Relaxed structures: Pmn21 WTe2(001) on Pnnm FeAs2(101)

5 cells of WTe2(001) on 3 of FeAs2(101), with [010] along [10-1]; the film is strained by +2.1% and −4.9% in the plane and +1.6% along its normal. The learned potential PET-MAD placed the film on the substrate, for up to three pairs of terminations. DFT then relaxed up to 6 Å on each side of the interface, with the rest of the substrate held and the rest of the film rigid, and the same atoms of each slab alone.

The interface (108 As, 54 Fe, 40 Te and 20 W atoms), relaxed in r2SCAN+rVV10:
222
Lattice="0 5.9724 0 -17.8563 0 0 0 0 48" pbc="T T F"
As -16.989 1.219 6.82
As -11.037 1.219 6.82
As -5.085 1.219 6.82
As -15.748 4.206 6.814
As -9.796 4.206 6.814
As -3.843 4.206 6.814
Fe -14.938 2.101 7.245
Fe -8.986 2.101 7.245
Fe -3.034 2.101 7.245
Fe -17.795 5.087 7.242
Fe -11.843 5.087 7.242
Fe -5.891 5.087 7.242
As -12.738 2.955 7.391
As -6.786 2.955 7.391
As -0.834 2.955 7.391
As -14.044 5.944 7.39
As -8.092 5.944 7.39
As -2.14 5.944 7.39
As -15.697 2.828 9.257
As -9.745 2.828 9.257
As -3.793 2.828 9.257
As -17.038 5.809 9.258
As -11.085 5.809 9.258
As -5.133 5.809 9.258
Fe -14.868 0.652 9.691
Fe -8.916 0.652 9.691
Fe -2.964 0.652 9.691
Fe -11.915 3.637 9.693
Fe -5.963 3.637 9.693
Fe -0.011 3.637 9.693
As -12.732 1.507 10.095
As -6.78 1.507 10.095
As -0.828 1.507 10.095
As -14.05 4.496 10.096
As -8.098 4.496 10.096
As -2.146 4.496 10.096
As -15.698 1.445 11.733
As -9.746 1.445 11.733
As -3.794 1.445 11.733
As -17.038 4.431 11.733
As -11.086 4.431 11.733
As -5.134 4.431 11.733
Fe -11.904 2.266 12.181
Fe -5.952 2.266 12.181
Fe 0 2.266 12.181
Fe -14.88 5.252 12.181
Fe -8.928 5.252 12.181
Fe -2.976 5.252 12.181
As -12.722 0.1 12.63
As -6.77 0.1 12.63
As -0.818 0.1 12.63
As -14.062 3.087 12.63
As -8.11 3.087 12.63
As -2.158 3.087 12.63
As -15.698 0.072 14.246
As -9.746 0.072 14.246
As -3.794 0.072 14.246
As -17.038 3.058 14.246
As -11.086 3.058 14.246
As -5.134 3.058 14.246
Fe -11.904 0.893 14.694
Fe -5.952 0.893 14.694
Fe 0 0.893 14.694
Fe -14.88 3.879 14.694
Fe -8.928 3.879 14.694
Fe -2.976 3.879 14.694
As -14.062 1.714 15.143
As -8.11 1.714 15.143
As -2.158 1.714 15.143
As -12.722 4.7 15.143
As -6.77 4.7 15.143
As -0.818 4.7 15.143
As -17.038 1.685 16.759
As -11.086 1.685 16.759
As -5.134 1.685 16.759
As -15.698 4.671 16.759
As -9.746 4.671 16.759
As -3.794 4.671 16.759
Fe -14.88 2.506 17.207
Fe -8.928 2.506 17.207
Fe -2.976 2.506 17.207
Fe -11.904 5.492 17.207
Fe -5.952 5.492 17.207
Fe 0 5.492 17.207
As -14.062 0.341 17.656
As -8.11 0.341 17.656
As -2.158 0.341 17.656
As -12.722 3.327 17.656
As -6.77 3.327 17.656
As -0.818 3.327 17.656
As -17.038 0.312 19.272
As -11.086 0.312 19.272
As -5.134 0.312 19.272
As -15.698 3.298 19.272
As -9.746 3.298 19.272
As -3.794 3.298 19.272
Fe -14.88 1.133 19.72
Fe -8.928 1.133 19.72
Fe -2.976 1.133 19.72
Fe -11.904 4.119 19.72
Fe -5.952 4.119 19.72
Fe 0 4.119 19.72
As -12.722 1.954 20.169
As -6.77 1.954 20.169
As -0.818 1.954 20.169
As -14.062 4.94 20.169
As -8.11 4.94 20.169
As -2.158 4.94 20.169
As -15.698 1.925 21.785
As -9.746 1.925 21.785
As -3.794 1.925 21.785
As -17.038 4.911 21.785
As -11.086 4.911 21.785
As -5.134 4.911 21.785
Fe -11.904 2.746 22.233
Fe -5.952 2.746 22.233
Fe 0 2.746 22.233
Fe -14.88 5.732 22.233
Fe -8.928 5.732 22.233
Fe -2.976 5.732 22.233
As -12.722 0.581 22.682
As -6.77 0.581 22.682
As -0.818 0.581 22.682
As -14.062 3.567 22.682
As -8.11 3.567 22.682
As -2.158 3.567 22.682
As -15.711 0.525 24.286
As -9.747 0.533 24.303
As -3.796 0.536 24.322
As -17.027 3.521 24.283
As -11.076 3.513 24.291
As -5.128 3.524 24.325
Fe -11.895 1.347 24.725
Fe -17.841 1.387 24.724
Fe -14.889 4.349 24.734
Fe -5.945 1.371 24.794
Fe -8.937 4.363 24.785
Fe -2.984 4.354 24.778
As -14.069 2.161 25.135
As -12.731 5.177 25.143
As -0.811 5.179 25.108
As -8.124 2.178 25.202
As -2.15 2.189 25.192
As -6.764 5.192 25.196
As -11.06 2.041 26.813
As -16.98 2.077 26.867
As -5.111 2.089 26.925
As -15.734 5.05 26.866
As -9.762 5.105 26.919
As -3.789 5.094 26.925
Fe -0.016 5.937 27.088
Fe -8.965 2.93 27.235
Fe -14.788 2.956 27.177
Fe -2.922 2.965 27.303
Fe -5.954 5.94 27.289
Fe -11.969 5.962 27.28
As -12.653 3.792 27.367
As -0.774 3.829 27.512
As -14.112 0.764 27.57
As -2.052 0.79 27.635
As -6.831 3.803 27.578
As -8.099 0.777 27.767
Te -14.115 3.186 29.705
Te -10.233 3.199 29.657
Te -3.249 3.231 29.83
Te -17.597 3.154 30.016
Te -12.117 0.223 30.063
Te -6.758 3.101 30.139
Te -15.767 0.244 30.41
Te -5.048 0.234 30.385
Te -8.558 0.226 30.575
Te -1.516 0.297 30.553
W -12.175 2.599 31.538
W -15.602 2.628 31.811
W -8.796 2.66 31.82
W -13.831 4.801 31.813
W -10.559 4.771 31.836
W -4.81 2.609 31.9
W -1.63 2.672 31.886
W -17.599 4.764 32.09
W -6.644 4.776 32.106
W -3.287 4.826 32.052
Te -13.859 1.17 33.301
Te -10.5 1.158 33.311
Te -17.509 1.271 33.352
Te -6.809 1.295 33.363
Te -3.228 1.191 33.595
Te -12.194 4.123 33.847
Te -15.647 4.299 33.912
Te -8.68 4.327 33.9
Te -4.975 4.208 34.108
Te -1.48 4.254 34.075
Te -15.737 1.382 37.076
Te -12.166 1.382 37.076
Te -8.595 1.382 37.076
Te -5.023 1.382 37.076
Te -1.452 1.382 37.076
Te -17.526 4.339 37.678
Te -13.955 4.339 37.678
Te -10.383 4.339 37.678
Te -6.812 4.339 37.678
Te -3.241 4.339 37.678
W -17.524 1.923 39.066
W -13.952 1.923 39.066
W -10.381 1.923 39.066
W -6.81 1.923 39.066
W -3.239 1.923 39.066
W -15.732 5.785 39.294
W -12.16 5.785 39.294
W -8.589 5.785 39.294
W -5.018 5.785 39.294
W -1.447 5.785 39.294
Te -15.734 3.379 40.688
Te -12.163 3.379 40.688
Te -8.591 3.379 40.688
Te -5.02 3.379 40.688
Te -1.449 3.379 40.688
Te -17.516 0.36 41.284
Te -13.945 0.36 41.284
Te -10.374 0.36 41.284
Te -6.803 0.36 41.284
Te -3.231 0.36 41.284

The strained slab of Pmn21 WTe2(001) alone (40 Te and 20 W atoms), relaxed in r2SCAN+rVV10:
60
Lattice="0 5.9724 0 -17.8563 0 0 0 0 25.6" pbc="T T F"
Te -17.522 3.356 7.082
Te -13.95 3.359 7.087
Te -10.382 3.359 7.085
Te -6.81 3.357 7.083
Te -3.237 3.354 7.075
Te -15.736 0.409 7.683
Te -12.166 0.41 7.682
Te -8.597 0.409 7.683
Te -5.024 0.408 7.675
Te -1.452 0.407 7.675
W -15.739 2.81 9.06
W -12.165 2.81 9.064
W -8.596 2.81 9.06
W -5.016 2.807 9.055
W -1.458 2.808 9.055
W -17.523 4.926 9.289
W -13.946 4.929 9.293
W -10.386 4.928 9.293
W -6.81 4.927 9.289
W -3.237 4.926 9.284
Te -17.526 1.355 10.656
Te -13.952 1.356 10.663
Te -10.38 1.357 10.663
Te -6.808 1.355 10.655
Te -3.238 1.353 10.656
Te -15.739 4.379 11.27
Te -12.166 4.381 11.277
Te -8.594 4.378 11.271
Te -5.022 4.376 11.266
Te -1.454 4.376 11.267
Te -15.737 1.541 14.333
Te -12.165 1.541 14.333
Te -8.594 1.541 14.333
Te -5.023 1.541 14.333
Te -1.452 1.541 14.333
Te -17.526 4.498 14.935
Te -13.954 4.498 14.935
Te -10.383 4.498 14.935
Te -6.812 4.498 14.935
Te -3.24 4.498 14.935
W -17.523 2.082 16.323
W -13.952 2.082 16.323
W -10.381 2.082 16.323
W -6.809 2.082 16.323
W -3.238 2.082 16.323
W -15.731 5.944 16.55
W -12.16 5.944 16.55
W -8.589 5.944 16.55
W -5.017 5.944 16.55
W -1.446 5.944 16.55
Te -15.733 3.539 17.945
Te -12.162 3.539 17.945
Te -8.591 3.539 17.945
Te -5.02 3.539 17.945
Te -1.448 3.539 17.945
Te -17.516 0.52 18.541
Te -13.945 0.52 18.541
Te -10.373 0.52 18.541
Te -6.802 0.52 18.541
Te -3.231 0.52 18.541
